Relaxed structures from a DFT study of interstitial B at the coincidence interface of B20 CoSi(001) with O-terminated α-quartz SiO2(0001)

They can include metastable forms and reference structures, such as a clean host or a free molecule. Learned potentials proposed many of the starting structures, and made any amorphous part.

A slab (Co81O84Si116, net moment 17.3 μB), relaxed in r2SCAN with the first 53 atoms held:
281
Lattice="8.7644 0 0 -4.3822 17.5288 0 0 0 35.24" pbc="T T F"
Si 1.779 1.91 15.223
Si 1.935 6.838 15.227
Si 5.923 9.866 15.174
Si 1.665 12.05 15.224
Si -2.712 14.77 15.237
Si 5.791 0.029 15.268
Si 5.902 5.007 15.296
O 5.599 11.293 15.894
O 2.257 5.487 15.989
O 2.32 0.68 16.086
O -2.026 13.55 16.119
O 5.605 1.396 16.151
O 0.958 2.953 16.174
O -3.426 15.816 16.23
O 1.158 16.252 16.186
O 5.63 6.295 16.271
O 6.083 8.739 16.335
O 1.351 13.187 16.349
O 1.503 8 16.36
O 1.635 10.843 16.373
O 6.093 3.86 16.478
Si -2.283 12.115 17.011
Si 5.41 2.585 17.375
Si 5.689 7.503 17.513
Co 2.191 9.478 17.699
Si 1.246 11.928 17.727
Si 1.324 3.064 17.773
Si 1.353 16.142 17.834
Si -3.097 16.151 17.826
Co 2.169 0.791 17.932
Co 6.529 5.221 17.875
Co 2.159 5.287 17.875
Si 1.224 7.343 17.906
Co -2.199 9.685 18.043
Co 2.145 14.01 18.05
Co 6.538 0.801 18.093
Co -2.212 14.024 18.121
Si -0.047 0.686 18.599
Si -0.047 5.081 18.567
Si -0.059 9.455 18.641
Si 4.325 13.792 18.649
Co 3.506 2.916 18.703
Si 4.292 5.077 18.677
Si 4.324 9.534 18.676
Co -0.843 11.763 18.687
Si 4.317 0.62 18.761
Co 7.871 2.939 18.836
Co -0.96 7.318 18.767
Co 3.523 7.393 18.766
Si -0.055 13.936 18.759
Co 3.342 11.687 18.855
Co -0.933 16.084 18.909
Co 3.48 16.097 18.883
O 3.849 3.495 6.539
O -0.752 5.771 6.502
O 3.691 8.122 6.609
O -0.444 11.117 6.559
O -0.392 16.187 6.612
O 7.131 1.286 6.726
O 3.47 12.963 6.705
O 6.383 2.272 7.754
O 1.079 4.444 7.76
O 1.139 9.522 7.786
O 2.351 15.031 7.892
O 2.38 5.024 8.031
Si -0.189 5.532 7.996
O 1.035 14.42 8.025
Si 3.526 3.782 8.101
Si 3.524 8.79 8.07
O 2.446 10.085 8.076
Si -0.081 10.649 8.059
Si 3.44 13.764 8.104
Si -0.118 15.642 8.102
Si 7.635 1.366 8.265
O 4.827 14.462 8.541
O 0.284 1.998 8.624
O 4.853 9.468 8.681
O 0.423 6.81 8.763
O -1.327 9.938 8.792
O -1.364 14.916 8.825
O 2.882 2.53 8.907
O 4.748 4.414 8.944
O 7.405 4.909 8.922
O 2.999 7.632 9.072
O 0.456 11.795 9.057
O 0.414 16.82 9.075
O 7.34 0.172 9.297
O 2.975 12.818 9.33
Si 6.135 9.561 9.648
Si -2.731 14.597 9.601
Si 1.501 2.198 9.672
Si 6.11 4.525 9.798
Si 1.611 7.196 9.774
Si 1.655 12.222 10.035
Si 1.652 17.113 10.056
O 6.428 8.149 10.386
O -2.52 13.223 10.432
O 1.641 0.839 10.512
O 6.429 3.106 10.527
O 1.103 8.458 10.648
O 1.17 3.407 10.691
O -3.102 15.755 10.663
O 1.899 5.972 10.788
O 5.815 10.655 10.803
O 2.115 15.767 10.814
O 2.126 10.933 10.894
O 5.867 5.638 10.954
O 5.54 0.689 11.133
O 1.071 13.332 11.068
Si -2.838 12.09 11.518
Si -2.988 17.123 11.493
Si 1.469 4.674 11.629
Si 6.082 7.114 11.562
Si 1.509 9.651 11.633
Si 5.982 2.12 11.731
Si 1.544 14.664 11.841
O 4.73 7.598 12.312
O 4.552 12.428 12.311
O 0.098 4.941 12.449
O 0.13 10.054 12.369
O 4.403 17.287 12.36
O 4.73 2.755 12.514
O -1.697 17.077 12.463
O -1.657 12.011 12.641
O 0.274 15.274 12.616
O 7.238 1.907 12.732
O 2.686 4.416 12.656
O -1.487 7.054 12.67
O 2.617 9.187 12.706
O 2.722 14.293 12.889
Si 8.18 0.799 13.45
Si 3.838 8.402 13.373
Si -0.637 11.013 13.386
Si -0.65 16.324 13.414
Si 3.777 3.598 13.493
Si -0.539 6.011 13.468
Si 3.832 13.284 13.465
O 0.701 1.52 14.086
O 0.284 17.454 14.11
O 0.656 6.79 14.222
O 4.75 9.493 14.163
O 0.441 11.906 14.205
O 4.719 4.654 14.304
O 4.942 14.137 14.266
O -1.428 10.052 14.431
O 3.055 2.632 14.543
O 3.242 7.379 14.458
O 3.067 12.248 14.477
O -1.493 15.45 14.476
O 7.267 0.055 14.585
O 7.304 5.21 14.551
Co 1.252 2.034 20.024
Si 6.476 4.248 20.007
Si 2.147 4.277 20.017
Co 5.619 6.395 20.034
Si 2.136 8.649 20.029
Co 1.223 10.751 19.995
Co 5.621 2.05 20.086
Co 1.254 6.405 20.055
Si 6.481 8.627 20.069
Co 5.625 10.806 20.118
Si -2.288 12.989 20.098
Si 2.109 13.036 20.115
Co -3.168 15.181 20.12
Si -2.28 17.413 20.116
Si 2.131 17.414 20.125
Co 1.239 15.19 20.169
Si 3.477 2.074 20.885
Si 7.874 2.07 20.901
Co 4.373 4.194 20.947
Si -0.893 6.439 20.859
Si 3.491 6.447 20.876
Si -0.913 10.831 20.863
Si 3.488 10.824 20.914
Si 3.489 15.205 20.947
Co 0.023 4.188 20.968
Co 0.009 8.586 20.968
Co 4.385 8.581 20.978
Co 0.008 12.946 20.999
Co 4.361 12.95 21.035
Si -0.916 15.204 20.968
Co 0.01 17.353 21.042
Co 4.374 17.357 21.031
Co 2.178 5.114 22.217
Co 6.565 5.114 22.182
Co -2.211 9.5 22.229
Co 2.18 9.522 22.213
Co 2.164 0.758 22.251
Co 6.571 0.762 22.27
Si 1.308 2.881 22.302
Si 5.667 2.892 22.29
Si 1.31 7.249 22.268
Si 5.694 7.25 22.278
Si 1.29 11.634 22.313
Si 5.701 11.643 22.337
Co -2.219 13.878 22.27
Co 2.192 13.883 22.28
Si -3.094 16.021 22.341
Si 1.296 16.032 22.37
Si -0.074 5.085 23.086
Si 4.312 5.069 23.092
Co -0.94 7.315 23.128
Co 3.451 7.301 23.13
Si 4.329 9.45 23.123
Si -0.091 9.471 23.101
Si -0.076 13.842 23.131
Si -0.073 0.694 23.165
Si 4.271 0.692 23.173
Co 3.438 2.93 23.17
Co 7.79 2.953 23.154
Co -0.932 11.683 23.183
Co 3.419 11.704 23.19
Si 4.324 13.833 23.172
Co -0.973 16.106 23.182
Co 3.422 16.078 23.205
Co 5.601 2.012 24.413
Co 1.247 6.379 24.406
Co 5.635 6.376 24.412
Si 2.156 8.604 24.438
Co 1.282 10.722 24.421
Co 1.235 2.017 24.457
Si 2.12 4.236 24.495
Si 6.509 4.263 24.527
Si 6.525 8.621 24.512
Co 5.638 10.759 24.471
Co 1.295 15.129 24.469
Co -3.155 15.155 24.49
Si -2.238 12.995 24.571
Si 2.14 12.964 24.634
Si -2.29 17.381 24.615
Si 2.101 17.386 24.602
Si -0.932 15.155 25.202
Si 3.468 2.075 25.344
Si 7.873 2.109 25.301
Co -0.01 4.24 25.331
Co 4.376 4.221 25.341
Si 3.526 6.439 25.31
Si -0.873 6.461 25.309
Co 4.401 8.544 25.34
Co -0.001 8.604 25.291
Co -0.035 13.04 25.322
Si 3.516 10.824 25.358
Si -0.789 10.868 25.436
Co 4.409 12.943 25.4
Si 3.523 15.116 25.408
Co 4.305 17.385 25.366
Co -0.033 17.351 25.455
Co 2.244 9.432 26.542
Co 6.476 1 26.637
Co 2.173 5.158 26.578
Co 6.558 5.204 26.616
Si 1.31 7.335 26.616
Co -2.173 9.514 26.616
Co 2.138 0.795 26.706
Co 2.158 13.722 26.845
Co -2.207 13.922 26.774
Co 2.201 16.276 26.793
Si 1.249 2.964 26.89
Si 5.668 7.298 26.945
Co 1.134 11.484 26.86
Si 5.734 11.61 26.937
Si 5.625 3.084 27.015
Co 0.212 15.159 27.09
Co -3.919 16.029 27.33
Si -0.125 0.847 27.442
Co 7.836 3.014 27.449
Si -1.64 16.284 27.387
Si 4.362 0.895 27.501
Co 3.43 3.019 27.474
Si 4.304 5.169 27.529
Co 3.415 7.303 27.488
Co -0.831 7.356 27.492
Si 4.374 9.432 27.524
Si -0.041 9.505 27.526
Co 3.488 11.563 27.497
Si -0.074 5.094 27.585
Si -0.268 13.034 27.609
Si 4.428 13.633 27.631
Si 2.879 15.206 28.612
Si 1.581 6.374 28.744
Si 1.988 10.357 28.739

A slab (BCo81O84Si116, net moment 20 μB), relaxed in r2SCAN with the first 53 atoms held:
282
Lattice="8.7644 0 0 -4.3822 17.5288 0 0 0 35.24" pbc="T T F"
Si 1.779 1.91 15.223
Si 1.935 6.838 15.227
Si 5.923 9.866 15.174
Si 1.665 12.05 15.224
Si -2.712 14.77 15.237
Si 5.79 0.029 15.268
Si 5.902 5.007 15.296
O 5.599 11.293 15.894
O 2.257 5.487 15.989
O 2.32 0.68 16.086
O -2.026 13.551 16.119
O 5.605 1.396 16.151
O 0.958 2.953 16.174
O -3.425 15.816 16.23
O 1.158 16.252 16.186
O 5.63 6.295 16.271
O 6.083 8.739 16.335
O 1.351 13.187 16.349
O 1.503 8 16.36
O 1.635 10.843 16.373
O 6.093 3.86 16.478
Si -2.283 12.115 17.011
Si 5.41 2.585 17.376
Si 5.689 7.503 17.513
Co 2.191 9.478 17.699
Si 1.246 11.928 17.727
Si 1.324 3.064 17.773
Si 1.353 16.142 17.834
Si -3.097 16.15 17.826
Co 2.169 0.791 17.932
Co 6.529 5.221 17.875
Co 2.159 5.287 17.875
Si 1.224 7.343 17.906
Co -2.199 9.685 18.043
Co 2.145 14.01 18.05
Co 6.538 0.801 18.093
Co -2.212 14.024 18.121
Si -0.047 0.686 18.599
Si -0.047 5.081 18.567
Si -0.059 9.455 18.641
Si 4.325 13.792 18.649
Co 3.506 2.916 18.703
Si 4.292 5.077 18.677
Si 4.324 9.534 18.676
Co -0.844 11.763 18.687
Si 4.316 0.619 18.761
Co 7.871 2.94 18.836
Co -0.959 7.318 18.767
Co 3.523 7.393 18.766
Si -0.055 13.936 18.759
Co 3.342 11.687 18.855
Co -0.933 16.084 18.909
Co 3.48 16.097 18.883
O 3.842 3.492 6.535
O -0.763 5.776 6.503
O 3.691 8.116 6.608
O -0.441 11.123 6.557
O -0.386 16.164 6.598
O 7.134 1.278 6.721
O 3.471 12.94 6.709
O 6.389 2.269 7.746
O 1.083 4.447 7.741
O 1.144 9.523 7.774
O 2.362 15.028 7.89
O 2.381 5.022 8.043
Si -0.188 5.529 7.991
O 1.045 14.416 8.008
Si 3.525 3.779 8.099
Si 3.527 8.787 8.068
O 2.45 10.084 8.075
Si -0.076 10.648 8.054
Si 3.445 13.755 8.1
Si -0.112 15.633 8.092
Si 7.639 1.362 8.26
O 4.835 14.452 8.53
O 0.289 1.992 8.616
O 4.857 9.463 8.675
O 0.425 6.805 8.763
O -1.322 9.933 8.783
O -1.356 14.909 8.818
O 2.886 2.523 8.904
O 4.75 4.41 8.938
O 7.407 4.902 8.915
O 3 7.63 9.071
O 0.459 11.791 9.056
O 0.418 16.813 9.065
O 7.342 0.172 9.295
O 2.978 12.816 9.33
Si 6.14 9.56 9.641
Si -2.727 14.598 9.593
Si 1.5 2.203 9.669
Si 6.111 4.521 9.793
Si 1.61 7.201 9.773
Si 1.656 12.223 10.034
Si 1.652 17.112 10.05
O 6.43 8.152 10.386
O -2.519 13.235 10.441
O 1.634 0.859 10.532
O 6.43 3.104 10.525
O 1.1 8.474 10.63
O -3.101 15.771 10.637
O 1.167 3.43 10.666
O 1.894 5.992 10.804
O 5.82 10.661 10.789
O 2.116 15.77 10.815
O 5.869 5.638 10.945
O 2.128 10.941 10.902
O 5.534 0.689 11.123
O 1.069 13.338 11.06
Si -2.833 12.09 11.515
Si -2.984 17.123 11.491
Si 1.474 4.678 11.625
Si 6.09 7.111 11.559
Si 1.512 9.652 11.63
Si 5.987 2.114 11.727
Si 1.548 14.664 11.839
O 4.743 7.589 12.32
O 4.559 12.419 12.314
O 0.138 10.046 12.377
O 4.412 17.269 12.37
O 4.745 2.747 12.526
O 0.109 4.927 12.461
O -1.688 17.066 12.451
O 2.7 4.405 12.636
O -1.649 12.006 12.634
O 0.283 15.268 12.626
O 7.25 1.894 12.717
O -1.473 7.046 12.658
O 2.626 9.175 12.69
O 2.73 14.287 12.88
Si 8.185 0.79 13.449
Si 3.843 8.398 13.372
Si -0.634 11.01 13.386
Si -0.646 16.321 13.414
Si 3.783 3.594 13.491
Si -0.534 6.005 13.468
Si 3.836 13.279 13.464
O 0.702 1.517 14.086
O 0.283 17.455 14.11
O 0.656 6.79 14.222
O 4.749 9.492 14.164
O 0.44 11.907 14.207
O 4.718 4.654 14.305
O 4.943 14.135 14.266
O -1.429 10.051 14.431
O 3.053 2.634 14.541
O 3.242 7.378 14.457
O 3.067 12.246 14.476
O -1.494 15.452 14.475
O 7.266 0.055 14.584
O 7.303 5.211 14.55
Co 1.252 2.033 20.029
Si 6.479 4.25 20.013
Si 2.149 4.279 20.022
Co 5.619 6.392 20.041
Si 2.133 8.644 20.029
Co 1.219 10.748 19.992
Co 5.624 2.051 20.087
Co 1.255 6.403 20.059
Si 6.478 8.622 20.071
Co 5.622 10.802 20.113
Si -2.293 12.989 20.092
Si 2.107 13.035 20.11
Co -3.166 15.188 20.117
Si -2.282 17.412 20.111
Si 2.134 17.417 20.126
Co 1.237 15.195 20.166
Si 3.481 2.082 20.884
Si 7.878 2.076 20.907
Si -0.891 6.437 20.865
Si 3.49 6.447 20.883
Si -0.92 10.823 20.857
Si 3.486 10.818 20.904
Si 3.49 15.205 20.943
Co 0.025 4.188 20.976
Co 4.379 4.197 20.956
Co 0.009 8.581 20.969
Co 4.38 8.574 20.981
Co 0.002 12.947 20.991
Co 4.354 12.947 21.027
Si -0.918 15.208 20.969
Co 0.006 17.354 21.046
Co 4.38 17.359 21.037
Co 2.18 0.755 22.243
Co 2.181 5.118 22.228
Co 6.57 5.113 22.193
Co -2.222 9.489 22.231
Co 2.178 9.522 22.211
Co 6.574 0.771 22.266
Si 1.315 2.886 22.311
Si 5.676 2.892 22.304
Si 1.307 7.247 22.28
Si 5.691 7.246 22.291
Si 1.279 11.629 22.29
Si 5.691 11.636 22.322
Co -2.218 13.878 22.257
Co 2.185 13.879 22.273
Si -3.075 16.026 22.34
Si 1.295 16.037 22.359
Si -0.067 5.081 23.103
Si 4.318 5.078 23.103
Co -0.942 7.305 23.147
Si 4.319 9.44 23.126
Si -0.104 9.456 23.098
Si -0.098 13.844 23.121
Si -0.066 0.703 23.165
Si 4.293 0.712 23.164
Co 3.454 2.937 23.166
Co 7.795 2.95 23.174
Co 3.444 7.306 23.15
Co -0.95 11.666 23.155
Co 3.422 11.692 23.176
Si 4.319 13.837 23.155
Co -0.951 16.12 23.227
Co 3.408 16.086 23.192
Co 1.253 6.383 24.428
Co 5.639 6.376 24.438
Co 1.26 10.726 24.381
Co 1.258 2.026 24.454
Co 5.633 2.005 24.45
Si 2.134 4.244 24.505
Si 6.529 4.261 24.538
Si 2.156 8.629 24.467
Si 6.51 8.617 24.526
Co 5.605 10.758 24.462
Si 2.101 12.948 24.537
Si -2.252 12.991 24.524
Co -3.138 15.142 24.451
Co 1.238 15.148 24.461
Si -2.283 17.368 24.633
Si 2.12 17.37 24.61
Si 3.482 2.092 25.328
Si 7.895 2.054 25.335
Si -0.864 6.453 25.331
Si 3.53 6.452 25.333
Co -0.005 8.608 25.299
Co -0.059 13.005 25.262
Co 4.329 17.387 25.345
Co 0.008 4.214 25.353
Co 4.398 4.227 25.352
Co 4.377 8.578 25.37
Si -0.827 10.844 25.399
Si 3.474 10.857 25.375
Co 4.389 12.932 25.356
Si -0.902 15.19 25.377
Si 3.551 15.246 25.388
Co -0.019 17.365 25.4
Co 2.188 5.156 26.601
Co 6.579 5.183 26.634
Si 1.316 7.359 26.628
Co -2.204 9.529 26.628
Co 2.178 9.514 26.589
Co 2.233 13.872 26.553
Co 2.232 0.804 26.699
Co 6.551 0.797 26.668
Co -2.191 13.796 26.674
Co 0.992 11.578 26.802
Si 1.303 2.928 26.895
Si 5.7 2.999 26.926
Si 5.667 7.301 26.947
Si 5.691 11.64 26.928
Co -3.187 16.011 26.9
Co 0.924 15.943 27.128
Si -0.015 0.721 27.475
Si 4.445 0.912 27.497
Co 7.879 2.927 27.46
Co 3.503 3.018 27.466
Si 4.335 5.173 27.53
Co 3.414 7.326 27.504
Co -0.829 7.355 27.505
Si -0.079 9.53 27.541
Si 4.316 9.513 27.538
Co 3.431 11.765 27.512
Si -0.036 13.626 27.462
Si 4.385 13.924 27.505
Si -0.07 5.05 27.602
Co 3.238 16.138 27.558
Si -1.18 16.345 27.637
B 1.73 12.699 28.298
Si 1.504 6.415 28.75
Si 1.799 10.624 28.791
Si 1.962 14.645 28.802

A slab (Co81O84Si116, net moment 19.1 μB), relaxed in r2SCAN with the first 53 atoms held:
281
Lattice="8.7644 0 0 -4.3822 17.5288 0 0 0 35.24" pbc="T T F"
Si 1.779 1.91 15.223
Si 1.935 6.838 15.227
Si 5.923 9.866 15.174
Si 1.665 12.05 15.224
Si -2.712 14.77 15.237
Si 5.79 0.029 15.268
Si 5.902 5.007 15.296
O 5.599 11.293 15.894
O 2.257 5.487 15.989
O 2.32 0.68 16.086
O -2.026 13.551 16.119
O 5.605 1.396 16.151
O 0.958 2.953 16.174
O -3.425 15.816 16.23
O 1.158 16.252 16.186
O 5.63 6.295 16.271
O 6.083 8.739 16.335
O 1.351 13.187 16.349
O 1.503 8 16.36
O 1.635 10.843 16.373
O 6.093 3.86 16.478
Si -2.283 12.115 17.011
Si 5.41 2.585 17.376
Si 5.689 7.503 17.513
Co 2.191 9.478 17.699
Si 1.246 11.928 17.727
Si 1.324 3.064 17.773
Si 1.353 16.142 17.834
Si -3.097 16.15 17.826
Co 2.169 0.791 17.932
Co 6.529 5.221 17.875
Co 2.159 5.287 17.875
Si 1.224 7.343 17.906
Co -2.199 9.685 18.043
Co 2.145 14.01 18.05
Co 6.538 0.801 18.093
Co -2.212 14.024 18.121
Si -0.047 0.686 18.599
Si -0.047 5.081 18.567
Si -0.059 9.455 18.641
Si 4.325 13.792 18.649
Co 3.506 2.916 18.703
Si 4.292 5.077 18.677
Si 4.324 9.534 18.676
Co -0.844 11.763 18.687
Si 4.316 0.619 18.761
Co 7.871 2.94 18.836
Co -0.959 7.318 18.767
Co 3.523 7.393 18.766
Si -0.055 13.936 18.759
Co 3.342 11.687 18.855
Co -0.933 16.084 18.909
Co 3.48 16.097 18.883
O 3.842 3.483 6.536
O -0.761 5.763 6.504
O 3.681 8.124 6.611
O -0.456 11.11 6.561
O -0.418 16.08 6.577
O 7.139 1.265 6.729
O 3.517 12.856 6.783
O 6.394 2.26 7.749
O 1.088 4.446 7.757
O 1.144 9.53 7.799
O 1.083 14.442 7.928
O 2.404 15.055 7.937
O 2.389 5.027 8.031
Si -0.183 5.531 7.993
Si 3.531 3.782 8.098
Si 3.528 8.797 8.072
O 2.453 10.095 8.078
Si -0.078 10.659 8.061
Si 3.466 13.759 8.117
Si -0.102 15.624 8.089
Si 7.648 1.361 8.265
O 4.85 14.475 8.54
O 0.298 1.998 8.614
O 4.865 9.466 8.673
O 0.43 6.815 8.751
O -1.317 9.956 8.813
O -1.336 14.916 8.846
O 2.892 2.534 8.915
O 4.761 4.417 8.928
O 7.418 4.907 8.928
O 0.468 11.819 9.039
O 0.446 16.806 9.047
O 3.002 7.641 9.077
O 7.36 0.177 9.31
O 2.985 12.823 9.347
Si -2.713 14.595 9.607
Si 1.507 2.196 9.671
Si 6.138 9.563 9.652
Si 6.115 4.525 9.794
Si 1.612 7.197 9.771
Si 1.658 12.226 10.037
Si 1.664 17.11 10.049
O 6.431 8.151 10.386
O -2.513 13.214 10.429
O 1.643 0.832 10.503
O 6.426 3.106 10.524
O 1.169 3.4 10.694
O 1.1 8.454 10.65
O -3.085 15.746 10.676
O 1.894 5.968 10.78
O 5.801 10.65 10.809
O 2.122 15.771 10.825
O 5.865 5.639 10.948
O 2.115 10.932 10.892
O 5.532 0.688 11.116
O 1.071 13.338 11.065
Si -2.84 12.087 11.519
Si -2.983 17.122 11.494
Si 1.472 4.67 11.626
Si 6.085 7.112 11.56
Si 1.506 9.647 11.633
Si 5.98 2.114 11.724
Si 1.543 14.668 11.845
O 4.735 7.595 12.315
O 4.55 12.435 12.307
O 0.13 10.05 12.373
O 4.407 17.283 12.361
O 4.733 2.746 12.518
O 0.105 4.936 12.453
O -1.696 17.089 12.468
O 2.696 4.416 12.645
O -1.659 12.006 12.641
O 0.268 15.276 12.612
O 7.239 1.898 12.721
O -1.482 7.048 12.665
O 2.622 9.187 12.699
O 2.715 14.292 12.898
Si 8.181 0.796 13.448
Si 3.84 8.402 13.372
Si -0.638 11.011 13.387
Si -0.651 16.328 13.414
Si 3.78 3.596 13.49
Si -0.537 6.007 13.468
Si 3.83 13.285 13.467
O 0.699 1.52 14.087
O 0.285 17.455 14.11
O 0.656 6.791 14.222
O 4.75 9.493 14.163
O 0.441 11.907 14.205
O 4.721 4.652 14.303
O 4.94 14.137 14.268
O -1.427 10.05 14.434
O 3.052 2.635 14.54
O 3.241 7.38 14.456
O 3.067 12.245 14.477
O -1.494 15.451 14.474
O 7.266 0.055 14.583
O 7.304 5.21 14.551
Co 1.25 2.035 20.026
Si 2.147 4.279 20.018
Si 6.479 4.251 20.011
Co 5.618 6.393 20.04
Si 2.135 8.646 20.03
Co 1.22 10.75 19.994
Co 5.623 2.053 20.083
Co 1.253 6.403 20.06
Si 6.479 8.625 20.072
Co 5.623 10.805 20.117
Si -2.29 12.988 20.097
Si 2.109 13.036 20.115
Co -3.169 15.181 20.12
Si -2.285 17.41 20.107
Si 2.134 17.416 20.123
Co 1.239 15.193 20.168
Si 3.478 2.082 20.878
Si 7.876 2.074 20.903
Si -0.893 6.44 20.865
Si 3.491 6.45 20.881
Si -0.918 10.825 20.861
Si 3.487 10.822 20.91
Si 3.488 15.205 20.949
Co 0.022 4.19 20.973
Co 4.376 4.198 20.954
Co 0.009 8.583 20.968
Co 4.38 8.578 20.98
Co 0.004 12.944 20.995
Co 4.359 12.952 21.038
Si -0.915 15.201 20.968
Co 0.009 17.352 21.039
Co 4.376 17.354 21.033
Co 2.17 0.752 22.229
Co 2.178 5.119 22.22
Co 6.568 5.116 22.192
Co -2.217 9.492 22.231
Co 2.178 9.522 22.213
Co 6.574 0.77 22.264
Si 1.312 2.887 22.3
Si 5.676 2.895 22.296
Si 1.306 7.249 22.278
Si 5.69 7.25 22.29
Si 1.285 11.633 22.302
Si 5.694 11.637 22.333
Co -2.216 13.878 22.269
Co 2.188 13.882 22.283
Si -3.086 16.017 22.341
Si 1.3 16.038 22.36
Si 4.285 0.726 23.134
Si -0.071 5.081 23.1
Si 4.315 5.078 23.102
Co -0.943 7.308 23.144
Co 3.447 7.303 23.145
Si 4.324 9.445 23.125
Si -0.098 9.462 23.098
Si -0.089 13.829 23.134
Si -0.069 0.7 23.158
Co 3.441 2.948 23.154
Co 7.794 2.949 23.171
Co -0.942 11.672 23.177
Co 3.417 11.7 23.182
Si 4.317 13.844 23.175
Co -0.955 16.111 23.206
Co 3.415 16.087 23.218
Co 1.244 2.025 24.445
Co 5.627 2.011 24.432
Co 1.25 6.377 24.423
Co 5.637 6.373 24.435
Si 2.155 8.621 24.448
Co 1.267 10.732 24.4
Si 2.128 4.243 24.505
Si 6.519 4.259 24.536
Si 6.516 8.62 24.523
Co 5.618 10.754 24.47
Si -2.249 12.989 24.548
Co 1.242 15.141 24.461
Co -3.137 15.153 24.471
Si 2.122 12.968 24.586
Si -2.296 17.375 24.593
Si 2.114 17.366 24.612
Si 3.465 2.087 25.315
Si 7.886 2.056 25.334
Si 3.525 6.444 25.329
Si -0.87 6.451 25.329
Co -0.005 8.606 25.292
Co -0.041 12.994 25.315
Si -0.88 15.173 25.326
Co -0.059 17.399 25.316
Co -0.001 4.212 25.351
Co 4.387 4.22 25.355
Co 4.389 8.563 25.366
Si -0.806 10.851 25.423
Si 3.505 10.859 25.366
Co 4.386 12.973 25.37
Co 4.341 17.385 25.352
Si 3.545 15.244 25.455
Co 6.518 0.817 26.639
Co 2.179 5.15 26.604
Co 6.57 5.179 26.633
Si 1.316 7.353 26.612
Co -2.183 9.533 26.631
Co 2.199 9.5 26.553
Co 2.181 0.78 26.675
Co -2.19 13.843 26.675
Co 2.183 13.904 26.659
Si 1.279 2.913 26.887
Si 5.675 2.988 26.929
Co 1.134 11.615 26.868
Si 5.724 11.657 26.877
Si 5.666 7.295 26.953
Co 0.887 16.064 26.991
Co -3.36 16.021 27.075
Si -0.071 0.715 27.5
Si 4.392 0.85 27.466
Co 7.858 2.926 27.462
Co 3.479 2.99 27.469
Si 4.325 5.158 27.531
Co 3.407 7.322 27.502
Co -0.823 7.352 27.509
Si -0.034 9.512 27.525
Si 4.34 9.493 27.53
Co 3.496 11.704 27.488
Si -0.039 13.706 27.5
Si 4.357 13.91 27.535
Si -1.25 16.236 27.532
Si -0.081 5.039 27.599
Co 3.105 16.189 27.637
Si 1.476 6.423 28.743
Si 2.057 10.431 28.732
Si 1.625 14.846 28.834
